Relaxed structures from a DFT study of HBr adsorbed on bare Cu(111)

They can include metastable forms and reference structures, such as a clean host or a free molecule. Learned potentials proposed many of the starting structures, and made any amorphous part.

A slab (BrCu64H), relaxed in vdW-DF2 with the first 32 atoms held:
66
Lattice="10.6168 0 0 -5.3084 9.1944 0 0 0 24.2489" pbc="T T F"
Cu 0 1.533 5.271
Cu 2.655 1.533 5.271
Cu 5.308 1.533 5.271
Cu 7.963 1.533 5.271
Cu -1.327 3.831 5.271
Cu 1.327 3.831 5.271
Cu 3.981 3.831 5.271
Cu 6.636 3.831 5.271
Cu -2.655 6.13 5.271
Cu 0 6.13 5.271
Cu 2.655 6.13 5.271
Cu 5.308 6.13 5.271
Cu -3.981 8.428 5.271
Cu -1.327 8.428 5.271
Cu 1.327 8.428 5.271
Cu 3.981 8.428 5.271
Cu 1.327 0.766 7.439
Cu 3.981 0.766 7.439
Cu 6.636 0.766 7.439
Cu 9.289 0.766 7.439
Cu 0 3.065 7.439
Cu 2.655 3.065 7.439
Cu 5.308 3.065 7.439
Cu 7.963 3.065 7.439
Cu -1.327 5.363 7.439
Cu 1.327 5.363 7.439
Cu 3.981 5.363 7.439
Cu 6.636 5.363 7.439
Cu -2.655 7.662 7.439
Cu 0 7.662 7.439
Cu 2.655 7.662 7.439
Cu 5.308 7.662 7.439
Cu 2.631 0.013 9.588
Cu 5.285 0.013 9.585
Cu 7.941 0.013 9.585
Cu 10.595 0.014 9.588
Cu 1.304 2.312 9.588
Cu 3.958 2.312 9.588
Cu 6.613 2.312 9.588
Cu 9.268 2.312 9.588
Cu -0.023 4.61 9.588
Cu 2.631 4.61 9.588
Cu 5.286 4.61 9.589
Cu 7.94 4.61 9.588
Cu -1.35 6.909 9.588
Cu 1.304 6.908 9.585
Cu 3.959 6.909 9.588
Cu 6.613 6.909 9.589
Cu -0.022 1.546 11.742
Cu 2.631 1.546 11.742
Cu 5.286 1.546 11.739
Cu 7.941 1.547 11.739
Cu -1.349 3.844 11.742
Cu 1.304 3.844 11.742
Cu 3.959 3.844 11.742
Cu 6.613 3.844 11.742
Cu -2.676 6.142 11.742
Cu -0.023 6.141 11.739
Cu 2.632 6.141 11.739
Cu 5.286 6.142 11.742
Cu -4.004 8.441 11.742
Cu -1.35 8.441 11.738
Cu 1.305 8.441 11.74
Cu 3.96 8.441 11.739
H 1.321 8.459 14.003
Br 1.319 8.424 15.468

A slab (BrCu64H), relaxed in RPBE with the first 32 atoms held:
66
Lattice="10.3882 0 0 -5.1941 8.9965 0 0 0 23.7268" pbc="T T F"
Cu 0 1.5 5.158
Cu 2.598 1.5 5.158
Cu 5.194 1.5 5.158
Cu 7.792 1.5 5.158
Cu -1.299 3.749 5.158
Cu 1.299 3.749 5.158
Cu 3.895 3.749 5.158
Cu 6.493 3.749 5.158
Cu -2.598 5.998 5.158
Cu 0 5.998 5.158
Cu 2.598 5.998 5.158
Cu 5.194 5.998 5.158
Cu -3.895 8.247 5.158
Cu -1.299 8.247 5.158
Cu 1.299 8.247 5.158
Cu 3.895 8.247 5.158
Cu 1.299 0.75 7.279
Cu 3.895 0.75 7.279
Cu 6.493 0.75 7.279
Cu 9.089 0.75 7.279
Cu 0 2.999 7.279
Cu 2.598 2.999 7.279
Cu 5.194 2.999 7.279
Cu 7.792 2.999 7.279
Cu -1.299 5.248 7.279
Cu 1.299 5.248 7.279
Cu 3.895 5.248 7.279
Cu 6.493 5.248 7.279
Cu -2.598 7.497 7.279
Cu 0 7.497 7.279
Cu 2.598 7.497 7.279
Cu 5.194 7.497 7.279
Cu 2.563 0.02 9.38
Cu 5.16 0.02 9.378
Cu 7.756 0.02 9.38
Cu 10.354 0.02 9.38
Cu 1.264 2.269 9.38
Cu 3.861 2.269 9.38
Cu 6.458 2.269 9.38
Cu 9.055 2.269 9.38
Cu -0.035 4.519 9.38
Cu 2.562 4.518 9.381
Cu 5.16 4.518 9.38
Cu 7.757 4.518 9.38
Cu -1.333 6.767 9.378
Cu 1.264 6.767 9.379
Cu 3.861 6.767 9.381
Cu 6.458 6.767 9.381
Cu -0.042 1.524 11.472
Cu 2.556 1.523 11.472
Cu 5.152 1.522 11.472
Cu 7.749 1.523 11.472
Cu -1.34 3.773 11.472
Cu 1.256 3.773 11.472
Cu 3.854 3.773 11.472
Cu 6.451 3.772 11.472
Cu -2.638 6.022 11.472
Cu -0.042 6.024 11.473
Cu 2.554 6.022 11.472
Cu 5.152 6.022 11.472
Cu -3.937 8.271 11.472
Cu -1.339 8.27 11.47
Cu 1.255 8.271 11.472
Cu 3.853 8.271 11.471
H -0.138 7.619 14.303
Br -0.171 7.608 15.743

A slab (BrCu64H), relaxed in rev-vdW-DF2 with the first 32 atoms held:
66
Lattice="10.204 0 0 -5.102 8.8369 0 0 0 23.3059" pbc="T T F"
Cu 0 1.473 5.066
Cu 2.551 1.473 5.066
Cu 5.102 1.473 5.066
Cu 7.653 1.473 5.066
Cu -1.276 3.682 5.066
Cu 1.276 3.682 5.066
Cu 3.826 3.682 5.066
Cu 6.378 3.682 5.066
Cu -2.551 5.891 5.066
Cu 0 5.891 5.066
Cu 2.551 5.891 5.066
Cu 5.102 5.891 5.066
Cu -3.826 8.1 5.066
Cu -1.276 8.1 5.066
Cu 1.276 8.1 5.066
Cu 3.826 8.1 5.066
Cu 1.276 0.737 7.15
Cu 3.826 0.737 7.15
Cu 6.378 0.737 7.15
Cu 8.928 0.737 7.15
Cu 0 2.946 7.15
Cu 2.551 2.946 7.15
Cu 5.102 2.946 7.15
Cu 7.653 2.946 7.15
Cu -1.276 5.155 7.15
Cu 1.276 5.155 7.15
Cu 3.826 5.155 7.15
Cu 6.378 5.155 7.15
Cu -2.551 7.364 7.15
Cu 0 7.364 7.15
Cu 2.552 7.364 7.15
Cu 5.102 7.364 7.15
Cu 2.534 0.007 9.224
Cu 5.071 0.015 9.234
Cu 7.615 0.013 9.227
Cu 10.178 0.017 9.197
Cu 1.242 2.247 9.226
Cu 3.807 2.214 9.227
Cu 6.339 2.218 9.233
Cu 8.9 2.224 9.206
Cu -0.031 4.435 9.198
Cu 2.523 4.432 9.193
Cu 5.075 4.439 9.214
Cu 7.625 4.435 9.206
Cu -1.287 6.645 9.249
Cu 3.782 6.635 9.234
Cu 6.348 6.646 9.211
Cu 1.245 6.657 9.222
Cu -0.039 1.492 11.268
Cu 2.485 1.509 11.251
Cu 5.07 1.535 11.316
Cu 7.646 1.511 11.261
Cu -1.327 3.695 11.258
Cu 1.237 3.699 11.316
Cu 3.801 3.708 11.256
Cu 6.345 3.719 11.271
Cu -2.601 5.9 11.266
Cu -0.039 5.88 11.305
Cu 2.527 5.903 11.312
Cu 5.065 5.914 11.277
Cu -3.879 8.12 11.27
Cu -1.348 8.097 11.315
Cu 1.275 8.125 11.296
Cu 3.808 8.122 11.267
H 1.254 5.168 12.235
Br 5.053 0.017 13.331

A slab (BrCu64H), relaxed in vdW-DF2 with the first 32 atoms held:
66
Lattice="10.6168 0 0 -5.3084 9.1944 0 0 0 24.2489" pbc="T T F"
Cu 0 1.533 5.271
Cu 2.655 1.533 5.271
Cu 5.308 1.533 5.271
Cu 7.963 1.533 5.271
Cu -1.327 3.831 5.271
Cu 1.327 3.831 5.271
Cu 3.981 3.831 5.271
Cu 6.636 3.831 5.271
Cu -2.655 6.13 5.271
Cu 0 6.13 5.271
Cu 2.655 6.13 5.271
Cu 5.308 6.13 5.271
Cu -3.981 8.428 5.271
Cu -1.327 8.428 5.271
Cu 1.327 8.428 5.271
Cu 3.981 8.428 5.271
Cu 1.327 0.766 7.439
Cu 3.981 0.766 7.439
Cu 6.636 0.766 7.439
Cu 9.289 0.766 7.439
Cu 0 3.065 7.439
Cu 2.655 3.065 7.439
Cu 5.308 3.065 7.439
Cu 7.963 3.065 7.439
Cu -1.327 5.363 7.439
Cu 1.327 5.363 7.439
Cu 3.981 5.363 7.439
Cu 6.636 5.363 7.439
Cu -2.655 7.662 7.439
Cu 0 7.662 7.439
Cu 2.655 7.662 7.439
Cu 5.308 7.662 7.439
Cu 2.646 0.001 9.597
Cu 5.281 0.013 9.619
Cu 7.93 0.012 9.601
Cu 10.595 0.014 9.561
Cu 1.297 2.344 9.597
Cu 3.971 2.294 9.6
Cu 6.599 2.299 9.609
Cu 9.268 2.308 9.57
Cu -0.026 4.608 9.562
Cu 2.631 4.61 9.561
Cu 5.289 4.618 9.581
Cu 7.938 4.611 9.573
Cu -1.325 6.911 9.63
Cu 1.301 6.926 9.597
Cu 3.935 6.896 9.611
Cu 6.609 6.911 9.576
Cu -0.028 1.546 11.729
Cu 2.583 1.572 11.699
Cu 7.98 1.571 11.714
Cu -1.379 3.833 11.711
Cu 3.972 3.851 11.708
Cu 6.613 3.868 11.731
Cu -2.701 6.128 11.724
Cu 5.278 6.148 11.74
Cu -4.031 8.442 11.729
Cu 1.359 8.45 11.747
Cu 3.979 8.444 11.729
Cu 5.289 1.615 11.783
Cu 1.297 3.826 11.796
Cu -0.047 6.102 11.77
Cu 2.656 6.141 11.79
Cu -1.416 8.402 11.78
H 1.312 5.371 12.639
Br 5.267 0.007 13.886

A slab (BrCu64H), relaxed in RPBE with the first 32 atoms held:
66
Lattice="10.3882 0 0 -5.1941 8.9965 0 0 0 23.7268" pbc="T T F"
Cu 0 1.5 5.158
Cu 2.598 1.5 5.158
Cu 5.194 1.5 5.158
Cu 7.792 1.5 5.158
Cu -1.299 3.749 5.158
Cu 1.299 3.749 5.158
Cu 3.895 3.749 5.158
Cu 6.493 3.749 5.158
Cu -2.598 5.998 5.158
Cu 0 5.998 5.158
Cu 2.598 5.998 5.158
Cu 5.194 5.998 5.158
Cu -3.895 8.247 5.158
Cu -1.299 8.247 5.158
Cu 1.299 8.247 5.158
Cu 3.895 8.247 5.158
Cu 1.299 0.75 7.279
Cu 3.895 0.75 7.279
Cu 6.493 0.75 7.279
Cu 9.089 0.75 7.279
Cu 0 2.999 7.279
Cu 2.598 2.999 7.279
Cu 5.194 2.999 7.279
Cu 7.792 2.999 7.279
Cu -1.299 5.248 7.279
Cu 1.299 5.248 7.279
Cu 3.895 5.248 7.279
Cu 6.493 5.248 7.279
Cu -2.598 7.497 7.279
Cu 0 7.497 7.279
Cu 2.598 7.497 7.279
Cu 5.194 7.497 7.279
Cu 2.582 0.006 9.392
Cu 5.163 0.016 9.402
Cu 7.75 0.013 9.396
Cu 10.361 0.017 9.361
Cu 1.265 2.29 9.391
Cu 3.877 2.252 9.395
Cu 6.451 2.257 9.401
Cu 9.059 2.264 9.369
Cu -0.032 4.515 9.36
Cu 2.569 4.512 9.356
Cu 5.167 4.52 9.377
Cu 7.762 4.515 9.37
Cu -1.309 6.768 9.419
Cu 1.267 6.78 9.389
Cu 3.848 6.754 9.4
Cu 6.462 6.766 9.374
Cu 2.527 1.539 11.446
Cu 3.871 3.775 11.45
Cu -0.039 1.52 11.462
Cu 7.786 1.54 11.457
Cu 5.161 1.56 11.525
Cu -1.352 3.76 11.452
Cu 1.259 3.769 11.516
Cu 6.46 3.787 11.466
Cu -2.647 6.007 11.462
Cu -0.035 5.981 11.506
Cu 2.568 6.007 11.512
Cu 5.155 6.021 11.472
Cu -1.368 8.245 11.525
Cu -3.95 8.266 11.464
Cu 1.294 8.276 11.505
Cu 3.875 8.267 11.461
H 1.278 5.258 12.422
Br 5.138 0.027 13.586
